Relaxed crystal structures

MnHf2TaN5 (Cmcm), relaxed in r2SCAN:
{"group": "Cmcm", "cell": {"a": 3.353, "b": 5.688, "c": 22.783}, "sites": [["Mn", "4a", 0, 0, 0], ["Hf", "8f", 0, 0.3657, 0.1115], ["Ta", "4c", 0, 0.0271, 0.25], ["N", "4c", 0, 0.6907, 0.25], ["N", "8f", 0, 0.0295, 0.1577], ["N", "8f", 0, 0.3029, 0.5585]]}

MnHf2TaN5 (Cm), relaxed in r2SCAN:
{"group": "Im", "cell": {"a": 7.127, "b": 4.09, "c": 7.925, "beta": 88.6}, "sites": [["Mn", "2a", 0.4, 0, 0.2], ["Ta", "2a", 0.5941, 0, 0.6929], ["Hf", "2a", 0.7848, 0, 0.3469], ["Hf", "2a", 0.1896, 0, 0.5487], ["N", "2a", 0.503, 0, 0.4699], ["N", "2a", 0.3268, 0, 0.7932], ["N", "2a", 0.1049, 0, 0.2826], ["N", "2a", 0.6651, 0, 0.0998], ["N", "2a", 0.8686, 0, 0.6145]]}

MgHf2TaN5 (Cm), no spin, relaxed in r2SCAN:
{"group": "Im", "cell": {"a": 7.149, "b": 4.092, "c": 7.863, "beta": 88.82}, "sites": [["Mg", "2a", 0.4, 0, 0.2], ["Ta", "2a", 0.5948, 0, 0.6925], ["Hf", "2a", 0.7879, 0, 0.3467], ["Hf", "2a", 0.1904, 0, 0.5499], ["N", "2a", 0.5038, 0, 0.4674], ["N", "2a", 0.3301, 0, 0.795], ["N", "2a", 0.1103, 0, 0.2801], ["N", "2a", 0.6659, 0, 0.1011], ["N", "2a", 0.8681, 0, 0.6155]]}

MnHf2TaN5 (P1), relaxed in r2SCAN:
{"group": "P1", "cell": {"a": 3.179, "b": 5.843, "c": 6.579, "alpha": 93.61, "beta": 103.46, "gamma": 105.2}, "sites": [["Mn", "1a", 0, 0, 0], ["Hf", "1a", 0.4831, 0.7048, 0.3028], ["Hf", "1a", 0.8444, 0.2631, 0.4626], ["Ta", "1a", 0.6161, 0.484, 0.8763], ["N", "1a", 0.0101, 0.2538, 0.8078], ["N", "1a", 0.1581, 0.992, 0.3558], ["N", "1a", 0.3586, 0.7538, 0.96], ["N", "1a", 0.5148, 0.5125, 0.5626], ["N", "1a", 0.8157, 0.4588, 0.1979]]}

MnHf2TaN5 (Cmc21), relaxed in r2SCAN:
{"group": "Cmc2_1", "cell": {"a": 3.066, "b": 10.19, "c": 12.848}, "sites": [["Mn", "4a", 0, -0.0055, 0], ["Ta", "4a", 0, 0.2663, 0.1114], ["Hf", "4a", 0, 0.2745, 0.3927], ["Hf", "4a", 0, 0.5209, 0.2452], ["N", "4a", 0, 0.1727, 0.2497], ["N", "4a", 0, 0.3611, 0.5595], ["N", "4a", 0, 0.348, 0.9582], ["N", "4a", 0, 0.0934, 0.6488], ["N", "4a", 0, 0.08, 0.8529]]}

MnHf2TaN5 (C2/m), relaxed in r2SCAN:
{"group": "C2/m", "cell": {"a": 11.269, "b": 3.169, "c": 12.795, "beta": 97.56}, "sites": [["Hf", "4i", 0.305, 0, 0.1049], ["Hf", "4i", 0.5843, 0, 0.1867], ["Mn", "4i", 0.9343, 0, 0.3379], ["Ta", "4i", 0.1911, 0, 0.3981], ["N", "4i", 0.6806, 0, 0.0592], ["N", "4i", 0.9421, 0, 0.1641], ["N", "4i", 0.2078, 0, 0.2432], ["N", "4i", 0.5594, 0, 0.3632], ["N", "4i", 0.8084, 0, 0.4349]]}

MnHf2TaN5 (P-1), relaxed in r2SCAN:
{"group": "P-1", "cell": {"a": 6.363, "b": 5.797, "c": 6.62, "alpha": 101.56, "beta": 76.6, "gamma": 104.98}, "sites": [["Mn", "2i", 0.8155, 0.0104, 0.1344], ["Ta", "2i", 0.2653, 0.5411, 0.0062], ["Hf", "2i", 0.4467, 0.717, 0.4196], ["Hf", "2i", 0.9482, 0.7188, 0.4186], ["N", "2i", 0.5428, 0.7426, 0.0822], ["N", "2i", 0.0381, 0.759, 0.0761], ["N", "2i", 0.6678, 0.4666, 0.3177], ["N", "2i", 0.1626, 0.472, 0.3129], ["N", "2i", 0.7575, 0.0072, 0.4687]]}

MnHf2TaN5 (Cm), relaxed in r2SCAN:
{"group": "Im", "cell": {"a": 7.204, "b": 4.113, "c": 7.663, "beta": 89.78}, "sites": [["Mn", "2a", 0.4, 0, 0.2], ["Hf", "2a", 0.5922, 0, 0.7703], ["Hf", "2a", 0.7619, 0, 0.391], ["Ta", "2a", 0.2254, 0, 0.563], ["N", "2a", 0.4816, 0, 0.4893], ["N", "2a", 0.2926, 0, 0.8206], ["N", "2a", 0.0834, 0, 0.3294], ["N", "2a", 0.6678, 0, 0.0794], ["N", "2a", 0.849, 0, 0.6459]]}

MnHf2TaN5 (P1), relaxed in r2SCAN:
{"group": "P1", "cell": {"a": 3.191, "b": 5.798, "c": 6.729, "alpha": 92.97, "beta": 104.19, "gamma": 107.7}, "sites": [["Mn", "1a", 0, 0, 0], ["Hf", "1a", 0.4958, 0.7005, 0.3009], ["Ta", "1a", 0.802, 0.2653, 0.4788], ["Hf", "1a", 0.6617, 0.4733, 0.8859], ["N", "1a", -0.0263, 0.2266, 0.7855], ["N", "1a", 0.1867, 0.9899, 0.3668], ["N", "1a", 0.3546, 0.7503, 0.9756], ["N", "1a", 0.512, 0.4975, 0.5567], ["N", "1a", 0.8038, 0.4405, 0.2125]]}

MnHf2TaN5 (P-1), relaxed in r2SCAN:
{"group": "P-1", "cell": {"a": 3.174, "b": 6.653, "c": 11.141, "alpha": 82.17, "beta": 89.44, "gamma": 76.29}, "sites": [["Mn", "2i", 0.1962, 0.1525, 0.0611], ["Hf", "2i", 0.3281, 0.8503, 0.4133], ["Hf", "2i", 0.378, 0.7227, 0.7024], ["Ta", "2i", 0.0552, 0.3097, 0.8066], ["N", "2i", 0.0784, 0.372, 0.1767], ["N", "2i", 0.1561, 0.1918, 0.4455], ["N", "2i", 0.2173, 0.0501, 0.7147], ["N", "2i", 0.3385, 0.8062, 0.0699], ["N", "2i", 0.4506, 0.6011, 0.3143]]}

MnHf2TaN5 (C2), relaxed in r2SCAN:
{"group": "C2", "cell": {"a": 12.788, "b": 3.173, "c": 11.28, "beta": 97.82}, "sites": [["Mn", "4c", 0.0594, 0, 0.2583], ["Hf", "4c", 0.2069, 0.9906, 0.6104], ["Hf", "4c", 0.2124, 0.4819, 0.1105], ["Ta", "2a", 0, 0.9249, 0], ["Ta", "2b", 0, 0.4967, 0.5], ["N", "4c", 0.0382, 0.4925, 0.128], ["N", "4c", 0.0386, 0.9886, 0.6212], ["N", "4c", 0.1583, 0.9854, 0.9867], ["N", "4c", 0.159, 0.4897, 0.4854], ["N", "4c", 0.2356, 0.9888, 0.2525]]}

MnHf2TaN5 (Cmc21), relaxed in r2SCAN:
{"group": "Cmc2_1", "cell": {"a": 4.177, "b": 10.273, "c": 10.601}, "sites": [["Mn", "4a", 0, 0.5432, 0.22], ["Hf", "4a", 0, 0.2142, 0.3565], ["Hf", "4a", 0, 0.144, 0.6606], ["Ta", "4a", 0, 0.1293, 0.0272], ["N", "4a", 0, 0.7627, 0.3595], ["N", "4a", 0, 0.0622, 0.2149], ["N", "4a", 0, 0.0444, 0.4789], ["N", "4a", 0, 0.3412, 0.1896], ["N", "4a", 0, 0.3226, 0.5416]]}

MgHf2TaN5 (P1), no spin, relaxed in r2SCAN:
{"group": "P1", "cell": {"a": 3.157, "b": 5.599, "c": 6.788, "alpha": 94.68, "beta": 103.24, "gamma": 105.96}, "sites": [["Mg", "1a", 0, 0, 0], ["Hf", "1a", 0.4181, 0.6102, 0.2437], ["Hf", "1a", 0.8015, 0.1764, 0.4345], ["Ta", "1a", 0.5918, 0.4387, 0.8196], ["N", "1a", -0.0255, 0.1908, 0.7542], ["N", "1a", 0.1056, 0.9, 0.3186], ["N", "1a", 0.325, 0.6999, 0.9271], ["N", "1a", 0.4716, 0.4458, 0.514], ["N", "1a", 0.7336, 0.3373, 0.1337]]}

MnHf2TaN5 (Cmcm), relaxed in r2SCAN:
{"group": "Cmcm", "cell": {"a": 2.972, "b": 10.038, "c": 13.546}, "sites": [["Mn", "4a", 0, 0, 0], ["Hf", "8f", 0, 0.2547, 0.1115], ["Ta", "4c", 0, 0.4933, 0.25], ["N", "4c", 0, 0.1461, 0.25], ["N", "8f", 0, 0.3669, 0.5406], ["N", "8f", 0, 0.0993, 0.6556]]}

MnHf2TaN5 (C2/m), relaxed in r2SCAN:
{"group": "C2/m", "cell": {"a": 10.156, "b": 3.066, "c": 25.403, "beta": 92.83}, "sites": [["Mn", "4i", 0.0883, 0, 0.0724], ["Mn", "4i", 0.3641, 0, 0.0221], ["Hf", "4i", 0.1368, 0, 0.6057], ["Hf", "4i", 0.178, 0, 0.8745], ["Hf", "4i", 0.3326, 0, 0.2631], ["Hf", "4i", 0.4332, 0, 0.8142], ["Ta", "4i", 0.3776, 0, 0.5291], ["Ta", "4i", 0.3999, 0, 0.672], ["N", "2a", 0, 0, 0], ["N", "2c", 0, 0, 0.5], ["N", "4i", 0.0447, 0, 0.6883], ["N", "4i", 0.074, 0, 0.7943], ["N", "4i", 0.1882, 0, 0.1514], ["N", "4i", 0.2425, 0, 0.3477], ["N", "4i", 0.2634, 0, 0.4522], ["N", "4i", 0.2733, 0, 0.9519], ["N", "4i", 0.3219, 0, 0.7434], ["N", "4i", 0.4558, 0, 0.1016], ["N", "4i", 0.48, 0, 0.597]]}
